Relaxed structures: Sc2S2Se

Films of Sc2S2Se with (100) faces were cut to different thicknesses. Each has the bulk's composition, and bare surfaces. Indices refer to the conventional cell of the ordered crystal (Immm). The in-plane lattice was held at the bulk's, and all atoms relaxed.

The (100) surface of Sc2S2Se (Immm), 3.7 Å film, relaxed in HSE06:
10
Lattice="11.8895 0 0 0 5.103 0 0 0 14.8566" pbc="T T F"
Se 0 0 6.065
S 3.914 0 6.496
S 7.976 0 6.496
Sc 4.1 2.551 7.17
Sc 7.789 2.551 7.17
Sc 1.844 0 7.686
Sc 10.045 0 7.686
S 2.031 2.551 8.36
S 9.859 2.551 8.36
Se 5.945 2.551 8.792

The (100) surface of Sc2S2Se (Immm), 3.7 Å film, relaxed in PBEsol:
10
Lattice="11.6701 0 0 0 5.0664 0 0 0 14.8566" pbc="T T F"
Se 0 0 6.09
S 3.859 0 6.51
S 7.811 0 6.51
Sc 4.019 2.533 7.124
Sc 7.651 2.533 7.124
Sc 1.816 0 7.733
Sc 9.854 0 7.733
S 1.976 2.533 8.347
S 9.694 2.533 8.347
Se 5.835 2.533 8.766

The (100) surface of Sc2S2Se (Immm), 3.7 Å film, relaxed in r2SCAN:
10
Lattice="11.8574 0 0 0 5.1121 0 0 0 14.8566" pbc="T T F"
Se 0 0 6.081
S 3.905 0 6.491
S 7.953 0 6.491
Sc 4.085 2.556 7.148
Sc 7.773 2.556 7.148
Sc 1.844 0 7.709
Sc 10.014 0 7.709
S 2.024 2.556 8.365
S 9.834 2.556 8.365
Se 5.929 2.556 8.776

The (100) surface of Sc2S2Se (Immm), 7.4 Å film, relaxed in HSE06:
20
Lattice="11.8895 0 0 0 5.103 0 0 0 18.5697" pbc="T T F"
S 3.739 0 6.331
S 8.15 0 6.331
Se 0 0 6.466
Sc 3.939 2.551 6.759
Sc 7.95 2.551 6.759
Sc 1.882 0 8.091
Sc 10.008 0 8.091
Se 5.945 2.551 8.339
S 2.265 2.551 8.406
S 9.624 2.551 8.406
Se 0 0 10.231
S 3.68 0 10.163
S 8.21 0 10.163
Sc 4.063 2.551 10.478
Sc 7.827 2.551 10.478
Sc 2.005 0 11.811
Sc 9.884 0 11.811
Se 5.945 2.551 12.104
S 2.206 2.551 12.238
S 9.684 2.551 12.238

The (100) surface of Sc2S2Se (Immm), 7.4 Å film, relaxed in PBEsol:
20
Lattice="11.6701 0 0 0 5.0664 0 0 0 18.5697" pbc="T T F"
S 3.719 0 6.381
S 7.951 0 6.381
Se 0 0 6.489
Sc 3.872 2.533 6.774
Sc 7.798 2.533 6.774
Sc 1.867 0 8.126
Sc 9.803 0 8.126
S 2.189 2.533 8.405
Se 5.835 2.533 8.389
S 9.481 2.533 8.405
Se 0 0 10.18
S 3.646 0 10.165
S 8.024 0 10.165
Sc 3.968 2.533 10.444
Sc 7.702 2.533 10.444
Sc 1.963 0 11.795
Sc 9.707 0 11.795
Se 5.835 2.533 12.081
S 2.116 2.533 12.189
S 9.554 2.533 12.189

The (100) surface of Sc2S2Se (Immm), 7.4 Å film, relaxed in r2SCAN:
20
Lattice="11.8574 0 0 0 5.1121 0 0 0 18.5697" pbc="T T F"
S 3.75 0 6.333
S 8.107 0 6.333
Se 0 0 6.461
Sc 3.937 2.556 6.754
Sc 7.92 2.556 6.754
Sc 1.884 0 8.091
Sc 9.973 0 8.091
S 2.247 2.556 8.393
Se 5.929 2.556 8.358
S 9.611 2.556 8.393
Se 0 0 10.212
S 3.682 0 10.177
S 8.176 0 10.177
Sc 4.044 2.556 10.479
Sc 7.813 2.556 10.479
Sc 1.991 0 11.816
Sc 9.866 0 11.816
Se 5.929 2.556 12.109
S 2.178 2.556 12.237
S 9.679 2.556 12.237

The (100) surface of Sc2S2Se (Immm), 11.1 Å film, relaxed in HSE06:
30
Lattice="11.8895 0 0 0 5.103 0 0 0 22.2828" pbc="T T F"
S 3.717 5.102 6.307
S 8.173 5.102 6.307
Se 0 5.102 6.463
Sc 3.909 2.551 6.699
Sc 7.98 2.551 6.699
Sc 1.854 5.102 8.135
Sc 10.035 5.102 8.135
Se 5.945 2.551 8.269
S 2.249 2.551 8.377
S 9.64 2.551 8.377
Se 0 5.102 10.187
S 3.672 5.102 10.173
S 8.218 5.102 10.173
Sc 3.997 2.551 10.33
Sc 7.893 2.551 10.33
Sc 1.948 5.102 11.953
Sc 9.941 5.102 11.953
S 2.273 2.551 12.11
Se 5.945 2.551 12.095
S 9.617 2.551 12.11
S 3.696 5.102 13.906
S 8.194 5.102 13.906
Se 0 5.102 14.014
Sc 4.09 2.551 14.148
Sc 7.799 2.551 14.148
Sc 2.036 5.102 15.584
Sc 9.854 5.102 15.584
Se 5.945 2.551 15.82
S 2.228 2.551 15.976
S 9.661 2.551 15.976

The (100) surface of Sc2S2Se (Immm), 11.1 Å film, relaxed in PBEsol:
30
Lattice="11.6701 0 0 0 5.0664 0 0 0 22.2828" pbc="T T F"
S 3.686 5.066 6.372
S 7.984 5.066 6.372
Se 0 5.066 6.518
Sc 3.836 2.533 6.737
Sc 7.834 2.533 6.737
Sc 1.849 5.066 8.191
Sc 9.821 5.066 8.191
Se 5.835 2.533 8.326
S 2.168 2.533 8.402
S 9.502 2.533 8.402
Se 0 5.066 10.183
S 3.657 5.066 10.195
S 8.013 5.066 10.195
Sc 3.911 2.533 10.33
Sc 7.759 2.533 10.33
Sc 1.924 5.066 11.953
Sc 9.746 5.066 11.953
S 2.178 2.533 12.088
Se 5.835 2.533 12.099
S 9.492 2.533 12.088
S 3.667 5.066 13.881
S 8.003 5.066 13.881
Se 0 5.066 13.957
Sc 3.986 2.533 14.091
Sc 7.684 2.533 14.091
Sc 1.999 5.066 15.546
Sc 9.671 5.066 15.546
Se 5.835 2.533 15.764
S 2.149 2.533 15.911
S 9.521 2.533 15.911

The (100) surface of Sc2S2Se (Immm), 11.1 Å film, relaxed in r2SCAN:
30
Lattice="11.8574 0 0 0 5.1121 0 0 0 22.2828" pbc="T T F"
S 3.724 5.112 6.302
S 8.133 5.112 6.302
Se 0 5.112 6.459
Sc 3.906 2.556 6.69
Sc 7.952 2.556 6.69
Sc 1.859 5.112 8.133
Sc 9.998 5.112 8.133
Se 5.929 2.556 8.278
S 2.233 2.556 8.364
S 9.624 2.556 8.364
Se 0 5.112 10.178
S 3.682 5.112 10.179
S 8.176 5.112 10.179
Sc 3.983 2.556 10.329
Sc 7.874 2.556 10.329
Sc 1.945 5.112 11.954
Sc 9.912 5.112 11.954
S 2.247 2.556 12.104
Se 5.929 2.556 12.105
S 9.61 2.556 12.104
S 3.696 5.112 13.918
S 8.162 5.112 13.918
Se 0 5.112 14.005
Sc 4.069 2.556 14.15
Sc 7.788 2.556 14.15
Sc 2.023 5.112 15.593
Sc 9.834 5.112 15.593
Se 5.929 2.556 15.824
S 2.204 2.556 15.981
S 9.653 2.556 15.981

The (100) surface of Sc2S2Se (Immm), 14.9 Å film, relaxed in HSE06:
40
Lattice="11.8895 0 0 0 5.103 0 0 0 25.996" pbc="T T F"
S 3.711 5.102 6.284
S 8.178 5.102 6.284
Se 0 5.102 6.444
Sc 3.899 2.551 6.666
Sc 7.991 2.551 6.666
Sc 1.844 5.102 8.131
Sc 10.046 5.102 8.131
Se 5.945 2.551 8.237
S 2.243 2.551 8.351
S 9.646 2.551 8.351
Se 0 5.102 10.172
S 3.661 5.102 10.159
S 8.228 5.102 10.159
Sc 3.992 2.551 10.276
Sc 7.897 2.551 10.276
Sc 1.936 5.102 11.988
Sc 9.954 5.102 11.988
S 2.267 2.551 12.078
Se 5.945 2.551 12.062
S 9.622 2.551 12.078
Se 0 5.102 13.934
S 3.677 5.102 13.918
S 8.212 5.102 13.918
Sc 4.009 2.551 14.008
Sc 7.881 2.551 14.008
Sc 1.953 5.102 15.72
Sc 9.937 5.102 15.72
S 2.283 2.551 15.837
Se 5.945 2.551 15.824
S 9.606 2.551 15.837
S 3.702 5.102 17.645
S 8.188 5.102 17.645
Se 0 5.102 17.759
Sc 4.101 2.551 17.865
Sc 7.789 2.551 17.865
Sc 2.046 5.102 19.33
Sc 9.843 5.102 19.33
Se 5.945 2.551 19.552
S 2.233 2.551 19.711
S 9.656 2.551 19.711

The (100) surface of Sc2S2Se (Immm), 14.9 Å film, relaxed in PBEsol:
40
Lattice="11.6701 0 0 0 5.0664 0 0 0 25.996" pbc="T T F"
S 3.678 5.066 6.371
S 7.992 5.066 6.371
Se 0 0 6.518
Sc 3.824 2.533 6.727
Sc 7.846 2.533 6.727
Sc 1.837 5.066 8.207
Sc 9.833 5.066 8.207
Se 5.835 2.533 8.313
S 2.16 2.533 8.398
S 9.51 2.533 8.398
Se 0 5.066 10.199
S 3.645 5.066 10.199
S 8.025 5.066 10.199
Sc 3.907 2.532 10.302
Sc 7.763 2.532 10.302
Sc 1.921 5.066 12.007
Sc 9.749 5.066 12.007
S 2.171 2.532 12.082
Se 5.835 2.532 12.078
S 9.499 2.532 12.082
Se 0 5.066 13.918
S 3.664 5.066 13.914
S 8.006 5.066 13.914
Sc 3.914 2.533 13.989
Sc 7.756 2.533 13.989
Sc 1.928 5.066 15.694
Sc 9.742 5.066 15.694
S 2.19 2.532 15.797
Se 5.835 2.533 15.797
S 9.48 2.532 15.797
S 3.675 5.066 17.598
S 7.995 5.066 17.598
Se 0 5.066 17.683
Sc 3.998 2.532 17.789
Sc 7.672 2.532 17.789
Sc 2.011 5.066 19.269
Sc 9.659 5.066 19.269
Se 5.835 2.532 19.478
S 2.157 2.533 19.625
S 9.513 2.533 19.625

The (100) surface of Sc2S2Se (Immm), 14.9 Å film, relaxed in r2SCAN:
40
Lattice="11.8574 0 0 0 5.1121 0 0 0 25.996" pbc="T T F"
S 3.718 5.111 6.276
S 8.139 5.111 6.276
Se 0 5.111 6.437
Sc 3.895 2.555 6.654
Sc 7.963 2.555 6.654
Sc 1.849 5.111 8.125
Sc 10.008 5.111 8.125
Se 5.929 2.555 8.241
S 2.227 2.555 8.336
S 9.63 2.555 8.336
Se 0 5.111 10.163
S 3.67 5.111 10.161
S 8.187 5.111 10.161
Sc 3.979 2.555 10.272
Sc 7.878 2.555 10.272
Sc 1.936 5.111 11.986
Sc 9.922 5.111 11.986
S 2.245 2.555 12.073
Se 5.929 2.555 12.063
S 9.613 2.555 12.073
Se 0 5.111 13.933
S 3.684 5.111 13.923
S 8.173 5.111 13.923
Sc 3.993 2.555 14.01
Sc 7.864 2.555 14.01
Sc 1.949 5.111 15.724
Sc 9.908 5.111 15.724
S 2.258 2.555 15.835
Se 5.929 2.555 15.833
S 9.599 2.555 15.835
S 3.702 5.111 17.66
S 8.156 5.111 17.66
Se 0 5.111 17.755
Sc 4.08 2.555 17.871
Sc 7.778 2.555 17.871
Sc 2.034 5.111 19.342
Sc 9.823 5.111 19.342
Se 5.929 2.555 19.559
S 2.211 2.555 19.72
S 9.647 2.555 19.72
